Relaxed structures from a DFT study of phenol adsorbed on bare CoSi2(111), ending in a Si-Co-Si trilayer

They can include metastable forms and reference structures, such as a clean host or a free molecule. Learned potentials proposed many of the starting structures, and made any amorphous part.

A slab (C6Co27H6OSi54), relaxed in r2SCAN+rVV10 with the first 27 atoms held:
94
Lattice="11.2586 0 0 -5.6293 9.7502 0 0 0 29" pbc="T T F"
Si 0 0 5
Si 3.753 0 5
Si 7.506 0 5
Si -1.876 3.25 5
Si 1.876 3.25 5
Si 5.629 3.25 5
Si -3.753 6.5 5
Si 0 6.5 5
Si 3.753 6.5 5
Co 0 2.167 5.766
Co 3.753 2.167 5.766
Co 7.506 2.167 5.766
Co -1.876 5.417 5.766
Co 1.876 5.417 5.766
Co 5.629 5.417 5.766
Co -3.753 8.667 5.766
Co 0 8.667 5.766
Co 3.753 8.667 5.766
Si 1.876 1.083 6.532
Si 5.629 1.083 6.532
Si 9.382 1.083 6.532
Si 0 4.333 6.532
Si 3.753 4.333 6.532
Si 7.506 4.333 6.532
Si -1.876 7.583 6.532
Si 1.876 7.583 6.532
Si 5.629 7.583 6.532
Si 0 2.172 8.049
Si 3.766 2.161 8.031
Si 7.498 2.163 8.03
Si -1.873 5.431 8.047
Si 1.875 5.431 8.046
Si 5.632 5.438 8.033
Si -3.729 8.645 8.039
Si 3.731 8.647 8.039
Si 0.002 8.678 8.037
Co 1.886 1.063 8.816
Co 5.633 1.096 8.837
Co 9.378 1.064 8.815
Co 3.765 4.345 8.833
Co 7.499 4.346 8.829
Co 5.632 7.594 8.821
Co 0.004 4.357 8.941
Co -1.845 7.574 8.878
Co 1.851 7.572 8.88
Si 1.908 3.229 9.494
Si 9.356 3.232 9.508
Si 3.764 0.001 9.627
Si 7.502 0 9.627
Si 5.633 3.258 9.623
Si -3.752 6.51 9.599
Si 3.76 6.512 9.597
Si -5.627 9.749 9.603
Si 0.002 6.523 9.744
Si 1.885 1.066 11.096
Si 5.636 1.129 11.102
Si 9.38 1.065 11.095
Si 7.471 4.349 11.118
Si 3.798 4.353 11.124
Si 5.633 7.607 11.104
Si -1.857 7.592 11.184
Si 1.858 7.587 11.188
Si -0.001 4.458 11.291
Co 9.374 3.248 11.749
Co 1.884 3.252 11.733
Co 0.004 0.013 11.912
Co 3.735 0.024 11.93
Co 7.528 0.021 11.928
Co 5.632 3.277 11.948
Co -3.755 6.523 11.878
Co 3.758 6.523 11.876
Co -0.005 6.606 12.218
Si -0.002 2.171 12.409
Si 3.746 2.186 12.508
Si 7.514 2.183 12.524
Si 0.001 8.862 12.518
Si -1.971 5.36 12.599
Si 1.968 5.368 12.607
Si 5.632 5.454 12.553
Si -3.767 8.68 12.564
Si 3.769 8.684 12.561
C -0.7 6.542 14.278
C 0.7 6.537 14.29
H -1.231 7.473 14.449
C -1.495 5.297 14.498
C 1.482 5.291 14.51
H 1.23 7.47 14.452
H 9.024 3.025 14.934
C -0.684 4.141 14.905
C 0.67 4.127 14.896
H -2.375 5.442 15.127
H 2.375 5.439 15.116
H 1.177 3.223 15.212
O -1.35 3.036 15.329

A slab (C6Co27H6OSi54), relaxed in r2SCAN+rVV10 with the first 27 atoms held:
94
Lattice="11.2586 0 0 -5.6293 9.7502 0 0 0 29" pbc="T T F"
Si 0 0 5
Si 3.753 0 5
Si 7.506 0 5
Si -1.876 3.25 5
Si 1.876 3.25 5
Si 5.629 3.25 5
Si -3.753 6.5 5
Si 0 6.5 5
Si 3.753 6.5 5
Co 0 2.167 5.766
Co 3.753 2.167 5.766
Co 7.506 2.167 5.766
Co -1.876 5.417 5.766
Co 1.876 5.417 5.766
Co 5.629 5.417 5.766
Co -3.753 8.667 5.766
Co 0 8.667 5.766
Co 3.753 8.667 5.766
Si 1.876 1.083 6.532
Si 5.629 1.083 6.532
Si 9.382 1.083 6.532
Si 0 4.333 6.532
Si 3.753 4.333 6.532
Si 7.506 4.333 6.532
Si -1.876 7.583 6.532
Si 1.876 7.583 6.532
Si 5.629 7.583 6.532
Si 7.513 2.149 8.042
Si 0.004 2.16 8.04
Si 3.758 2.164 8.04
Si 1.885 5.417 8.038
Si 5.622 5.413 8.046
Si -3.752 8.675 8.045
Si 0.019 8.67 8.041
Si 3.747 8.665 8.036
Si -1.861 5.412 8.051
Co 1.881 1.086 8.849
Co 5.638 1.079 8.844
Co 9.387 1.071 8.843
Co 0.013 4.328 8.845
Co 7.51 4.322 8.839
Co -1.862 7.589 8.836
Co 1.884 7.58 8.844
Co 5.62 7.588 8.838
Co 3.753 4.329 8.85
Si -3.75 6.502 9.546
Si 0.005 0.001 9.644
Si 3.759 0.004 9.633
Si -1.866 3.241 9.61
Si 5.627 3.242 9.633
Si 0.01 6.496 9.631
Si 3.752 6.495 9.647
Si 1.882 9.743 9.648
Si 1.884 3.246 9.655
Si 1.886 1.085 11.143
Si 5.641 1.078 11.137
Si 9.393 1.066 11.138
Si 0.023 4.322 11.14
Si 3.756 4.325 11.144
Si 7.512 4.308 11.145
Si -1.851 7.587 11.136
Si 1.89 7.574 11.138
Si 5.619 7.587 11.134
Co -3.747 6.495 11.811
Co -1.865 3.24 11.897
Co 5.636 3.243 11.931
Co 0.01 6.492 11.93
Co 3.759 6.495 11.95
Co -5.621 9.742 11.945
Co -1.865 9.746 11.93
Co 1.885 9.739 11.947
Co 1.887 3.246 11.96
Si -1.881 5.419 12.534
Si 5.645 5.417 12.549
Si -3.742 8.652 12.542
Si 0.003 2.163 12.593
Si 3.76 2.158 12.601
Si 7.514 2.159 12.583
Si 1.875 5.416 12.613
Si 0.004 8.663 12.585
Si 3.758 8.661 12.614
H 0.018 6.766 14.923
H -1.161 4.765 15.204
C -2.017 5.426 15.303
H 7.81 3.828 15.362
O -0.59 7.369 15.38
C 7.955 4.897 15.458
C -1.816 6.807 15.457
C 6.878 5.732 15.708
C -2.901 7.648 15.706
H 5.883 5.319 15.823
C 7.087 7.107 15.83
H -2.723 8.712 15.808
H 6.247 7.766 16.016

A slab (C6Co27H6OSi54), relaxed in r2SCAN+rVV10 with the first 27 atoms held:
94
Lattice="11.2586 0 0 -5.6293 9.7502 0 0 0 29" pbc="T T F"
Si 0 0 5
Si 3.753 0 5
Si 7.506 0 5
Si -1.876 3.25 5
Si 1.876 3.25 5
Si 5.629 3.25 5
Si -3.753 6.5 5
Si 0 6.5 5
Si 3.753 6.5 5
Co 0 2.167 5.766
Co 3.753 2.167 5.766
Co 7.506 2.167 5.766
Co -1.876 5.417 5.766
Co 1.876 5.417 5.766
Co 5.629 5.417 5.766
Co -3.753 8.667 5.766
Co 0 8.667 5.766
Co 3.753 8.667 5.766
Si 1.876 1.083 6.532
Si 5.629 1.083 6.532
Si 9.382 1.083 6.532
Si 0 4.333 6.532
Si 3.753 4.333 6.532
Si 7.506 4.333 6.532
Si -1.876 7.583 6.532
Si 1.876 7.583 6.532
Si 5.629 7.583 6.532
Si 0.005 2.162 8.041
Si 3.753 2.151 8.046
Si 7.516 2.155 8.044
Si -1.863 5.423 8.041
Si 1.869 5.422 8.043
Si -3.742 8.667 8.038
Si -0.001 8.66 8.035
Si 3.754 8.668 8.041
Si 5.64 5.42 8.052
Co 5.634 1.068 8.841
Co 0.004 4.332 8.844
Co 3.752 4.331 8.838
Co 7.522 4.331 8.836
Co -1.869 7.586 8.842
Co 1.871 7.589 8.84
Co 5.637 7.588 8.844
Co 1.879 1.076 8.851
Co 9.391 1.077 8.85
Si -1.867 3.244 9.636
Si 1.874 3.243 9.631
Si 5.637 3.244 9.57
Si -3.744 6.5 9.624
Si 0 6.499 9.643
Si 3.754 6.504 9.589
Si 1.883 9.749 9.646
Si 0.005 0.001 9.653
Si -1.874 9.745 9.65
Si 1.883 1.072 11.145
Si 5.637 1.061 11.135
Si 9.395 1.075 11.144
Si 0.009 4.327 11.136
Si 3.749 4.327 11.145
Si 7.529 4.332 11.136
Si -1.867 7.586 11.135
Si 1.873 7.588 11.134
Si 5.643 7.592 11.142
Co 5.636 3.244 11.842
Co -1.867 3.247 11.935
Co 1.882 3.243 11.928
Co -3.745 6.498 11.919
Co 0.002 6.5 11.941
Co 3.758 6.5 11.868
Co 1.88 9.748 11.948
Co -5.619 9.746 11.958
Co -1.869 9.745 11.954
Si 5.635 5.405 12.541
Si 0.002 2.168 12.601
Si 3.765 2.17 12.564
Si 7.505 2.173 12.559
Si -1.872 5.412 12.576
Si 1.877 5.417 12.56
Si -3.747 8.656 12.61
Si 0.003 8.664 12.613
Si 3.755 8.66 12.58
H -3.476 6.483 14.836
H 5.455 6.594 15.052
C 5.543 5.522 15.203
H 3.421 5.195 15.252
C 4.394 4.74 15.396
C 6.809 4.955 15.44
O 7.944 5.677 15.356
C 4.503 3.404 15.734
C 6.917 3.606 15.777
H 3.613 2.801 15.866
C 5.77 2.843 15.918
H 7.903 3.184 15.929
H 5.86 1.793 16.172

A slab (C6Co27H6OSi54), relaxed in r2SCAN+rVV10 with the first 27 atoms held:
94
Lattice="11.2586 0 0 -5.6293 9.7502 0 0 0 29" pbc="T T F"
Si 0 0 5
Si 3.753 0 5
Si 7.506 0 5
Si -1.876 3.25 5
Si 1.876 3.25 5
Si 5.629 3.25 5
Si -3.753 6.5 5
Si 0 6.5 5
Si 3.753 6.5 5
Co 0 2.167 5.766
Co 3.753 2.167 5.766
Co 7.506 2.167 5.766
Co -1.876 5.417 5.766
Co 1.876 5.417 5.766
Co 5.629 5.417 5.766
Co -3.753 8.667 5.766
Co 0 8.667 5.766
Co 3.753 8.667 5.766
Si 1.876 1.083 6.532
Si 5.629 1.083 6.532
Si 9.382 1.083 6.532
Si 0 4.333 6.532
Si 3.753 4.333 6.532
Si 7.506 4.333 6.532
Si -1.876 7.583 6.532
Si 1.876 7.583 6.532
Si 5.629 7.583 6.532
Si -0.001 2.164 8.033
Si 3.748 2.175 8.043
Si 7.523 2.172 8.042
Si -1.873 5.399 8.041
Si 1.881 5.403 8.041
Si 5.635 5.412 8.04
Si -3.763 8.666 8.043
Si 3.768 8.668 8.041
Si 0.009 8.664 8.053
Co 1.867 1.087 8.837
Co 5.636 1.091 8.84
Co 9.395 1.084 8.84
Co 0.004 4.316 8.839
Co -1.879 7.575 8.839
Co 1.89 7.578 8.842
Co 3.758 4.333 8.851
Co 7.513 4.33 8.852
Co 5.632 7.577 8.852
Si 3.752 0 9.553
Si -1.872 3.243 9.649
Si 1.882 3.248 9.644
Si 5.634 3.259 9.643
Si 0.006 6.49 9.579
Si 3.764 6.493 9.648
Si 7.503 6.492 9.642
Si 1.886 9.748 9.592
Si 5.631 9.744 9.643
Si 1.868 1.085 11.13
Si 5.649 1.107 11.141
Si 9.402 1.08 11.133
Si 0.008 4.297 11.13
Si 3.762 4.332 11.144
Si 7.518 4.325 11.147
Si -1.875 7.556 11.144
Si 1.904 7.563 11.145
Si 5.636 7.572 11.145
Co -1.862 9.744 11.824
Co 1.883 3.24 11.945
Co 5.638 3.251 11.948
Co -3.744 6.492 11.945
Co 0.012 6.475 11.854
Co -5.624 9.745 11.943
Co 1.881 9.744 11.876
Co -1.867 3.235 11.951
Co 3.763 6.493 11.956
Si 3.755 2.154 12.546
Si -3.743 8.671 12.543
Si 0.011 8.654 12.485
Si 0.007 2.16 12.617
Si 7.512 2.154 12.584
Si -1.856 5.406 12.579
Si 1.871 5.41 12.58
Si 5.637 5.414 12.611
Si 3.75 8.667 12.582
H -0.286 7.317 14.48
O -0.102 8.278 14.513
H 5.708 1.016 15.156
C -1.073 8.965 15.265
H -2.393 7.277 15.438
C 4.79 0.556 15.501
C -2.232 8.325 15.666
C 3.808 1.288 16.158
H 3.965 2.345 16.335
C -3.2 9.072 16.329
C 2.628 0.676 16.568
H -4.121 8.591 16.636
H 1.862 1.256 17.066

A slab (C6Co27H6OSi54), relaxed in rev-vdW-DF2 with the first 27 atoms held:
94
Lattice="11.3464 0 0 -5.6732 9.8263 0 0 0 29.2262" pbc="T T F"
Si 0 0 5.039
Si 3.782 0 5.039
Si 7.564 0 5.039
Si -1.891 3.275 5.039
Si 1.891 3.275 5.039
Si 5.673 3.275 5.039
Si -3.782 6.551 5.039
Si 0 6.551 5.039
Si 3.782 6.551 5.039
Co 0 2.184 5.811
Co 3.782 2.184 5.811
Co 7.565 2.184 5.811
Co -1.891 5.459 5.811
Co 1.891 5.459 5.811
Co 5.673 5.459 5.811
Co -3.782 8.735 5.811
Co 0 8.735 5.811
Co 3.782 8.735 5.811
Si 1.891 1.091 6.583
Si 5.673 1.091 6.583
Si 9.455 1.091 6.583
Si 0 4.367 6.583
Si 3.782 4.367 6.583
Si 7.564 4.367 6.583
Si -1.891 7.642 6.583
Si 1.891 7.642 6.583
Si 5.673 7.642 6.583
Si 0 2.189 8.113
Si 3.795 2.175 8.094
Si 7.557 2.176 8.093
Si -1.888 5.472 8.111
Si 1.89 5.473 8.11
Si 5.675 5.483 8.094
Si -3.756 8.71 8.101
Si 0.001 8.744 8.099
Si 3.757 8.711 8.101
Co 1.899 1.066 8.886
Co 5.677 1.102 8.912
Co 9.452 1.066 8.885
Co 3.797 4.377 8.902
Co 7.554 4.378 8.897
Co 5.675 7.656 8.891
Co 0.003 4.393 9.018
Co -1.858 7.632 8.953
Co 1.862 7.63 8.956
Si 1.923 3.252 9.57
Si 9.429 3.254 9.585
Si 3.793 0 9.714
Si 5.677 3.28 9.707
Si -3.783 6.56 9.677
Si 3.789 6.562 9.676
Si -5.671 9.823 9.693
Si 1.887 9.824 9.714
Si 0.001 6.573 9.836
Si 1.898 1.07 11.186
Si 5.68 1.136 11.196
Si 9.454 1.067 11.185
Si 3.829 4.38 11.21
Si 7.525 4.374 11.204
Si 5.676 7.662 11.195
Si -1.869 7.649 11.281
Si 1.866 7.643 11.287
Si -0.001 4.497 11.387
Co 1.898 3.273 11.825
Co 9.447 3.266 11.84
Co 0.004 0.007 12.022
Co 3.76 0.022 12.035
Co 7.589 0.019 12.032
Co -3.784 6.567 11.969
Co 3.783 6.568 11.97
Co 5.675 3.299 12.054
Co -0.01 6.662 12.336
Si -0.002 2.187 12.539
Si 3.771 2.202 12.643
Si 7.575 2.2 12.66
Si -1.991 5.388 12.703
Si 1.984 5.398 12.718
Si 5.673 5.494 12.682
Si -3.799 8.741 12.697
Si 3.799 8.746 12.695
Si 0.001 8.939 12.656
C -0.716 6.599 14.409
C 0.688 6.601 14.423
C -1.506 5.344 14.613
C 1.475 5.352 14.631
H -1.258 7.534 14.58
H 1.219 7.542 14.593
H 9.11 3.029 15.004
C -0.692 4.183 15.015
C 0.669 4.177 15.008
H -2.401 5.479 15.238
H 2.38 5.495 15.237
H 1.187 3.268 15.321
O -1.354 3.063 15.431

A slab (C6Co27H6OSi54), relaxed in vdW-DF2 with the first 27 atoms held:
94
Lattice="11.6053 0 0 -5.8027 10.0505 0 0 0 29.8932" pbc="T T F"
Si 0 0 5.154
Si 3.869 0 5.154
Si 7.737 0 5.154
Si -1.934 3.35 5.154
Si 1.934 3.35 5.154
Si 5.802 3.35 5.154
Si -3.869 6.7 5.154
Si 0 6.7 5.154
Si 3.869 6.7 5.154
Co 0 2.234 5.944
Co 3.869 2.234 5.944
Co 7.737 2.234 5.944
Co -1.934 5.584 5.944
Co 1.934 5.584 5.944
Co 5.802 5.584 5.944
Co -3.869 8.934 5.944
Co 0 8.934 5.944
Co 3.869 8.934 5.944
Si 1.934 1.116 6.733
Si 5.802 1.116 6.733
Si 9.671 1.116 6.733
Si 0 4.466 6.733
Si 3.869 4.466 6.733
Si 7.737 4.466 6.733
Si -1.934 7.817 6.733
Si 1.934 7.817 6.733
Si 5.802 7.817 6.733
Si 0.002 2.198 8.296
Si 3.872 2.223 8.288
Si 7.744 2.225 8.286
Si -1.957 5.589 8.289
Si 1.96 5.588 8.29
Si 5.806 5.598 8.285
Si -3.889 8.922 8.269
Si 3.894 8.923 8.271
Si 0.004 8.957 8.287
Co 1.938 1.082 9.109
Co 5.81 1.131 9.141
Co 9.677 1.083 9.112
Co 0.002 4.455 9.125
Co 3.883 4.465 9.15
Co 7.729 4.466 9.14
Co -1.951 7.837 9.116
Co 1.959 7.834 9.117
Co 5.806 7.816 9.117
Si 0.003 6.714 9.714
Si 1.942 3.321 9.829
Si 9.667 3.325 9.845
Si -3.871 6.703 9.931
Si 3.881 6.704 9.932
Si 3.876 0.008 9.951
Si 7.741 0.005 9.953
Si 5.808 3.349 9.987
Si 5.808 10.034 9.962
Si 1.949 1.083 11.473
Si 5.816 1.139 11.502
Si 9.674 1.078 11.476
Si 3.911 4.472 11.547
Si 7.718 4.467 11.531
Si -1.974 7.841 11.508
Si 1.993 7.832 11.51
Si 5.816 7.813 11.481
Si 0.007 4.44 11.583
Co 0.003 6.715 11.984
Co 1.963 3.334 12.154
Co 9.656 3.328 12.17
Co 3.866 0.004 12.326
Co -3.861 6.7 12.287
Co 3.886 6.704 12.29
Co 1.951 10.046 12.326
Co 5.815 10.026 12.333
Co 5.814 3.353 12.374
Si 0.005 2.207 12.886
Si 0.003 8.951 12.867
Si 3.868 2.228 13.008
Si 7.747 2.221 13.016
Si -1.894 5.584 12.994
Si 1.902 5.605 13.005
Si 5.813 5.6 13.043
Si -3.859 8.923 13.053
Si 3.873 8.931 13.054
C -1.449 5.615 15.08
C 1.439 5.633 15.091
C -0.672 4.397 15.417
C 0.689 4.394 15.401
C -0.686 6.858 15.4
C 0.668 6.867 15.393
H 9.319 3.314 15.545
H -2.451 5.61 15.514
H 2.445 5.639 15.512
H 1.229 3.485 15.633
H -1.253 7.759 15.602
H 1.216 7.781 15.592
O -1.338 3.232 15.749
